Relaxed structures from a DFT study of gaseous SnH3(CF3); name: trihydrido(trifluoromethyl)tin

They can include metastable forms and fragments. An ion may have rearranged or come apart. Learned potentials proposed many of the starting structures.

The neutral form of SnH3(CF3) (1 C, 3 F, 3 H and 1 Sn atoms, singlet), relaxed in ωB97X-D3(BJ):
8
pbc="F F F"
Sn 0.231 -1.066 -0.161
H -1.199 -1.927 0.128
H 1.449 -1.474 0.943
H 0.751 -1.226 -1.765
F 0.872 1.836 0.057
C -0.227 1.053 0.157
F -0.755 1.28 1.383
F -1.121 1.525 -0.742

The cation of SnH3(CF3) (1 C, 3 F, 3 H and 1 Sn atoms, charge +1, doublet), relaxed in ωB97X-D3(BJ):
8
pbc="F F F"
Sn -0.783 0.863 -0.798
H -1.907 -0.322 -1.187
H -1.098 1.921 0.468
H 0.474 1.195 -1.861
F -0.142 -1.245 1.578
C 0.697 -0.77 0.71
F 1.155 -1.651 -0.125
F 1.604 0.009 1.214

The anion of SnH3(CF3) (1 C, 3 F, 3 H and 1 Sn atoms, charge -1, doublet), relaxed in ωB97X-D3(BJ):
8
pbc="F F F"
Sn 0.404 -0.738 -0.873
H -1.028 -1.673 -0.522
H 1.524 -1.287 0.349
H 1.038 -1.787 -2.257
F 0.589 2.034 0.776
C -0.353 1.048 0.574
F -0.719 0.673 1.851
F -1.454 1.73 0.101
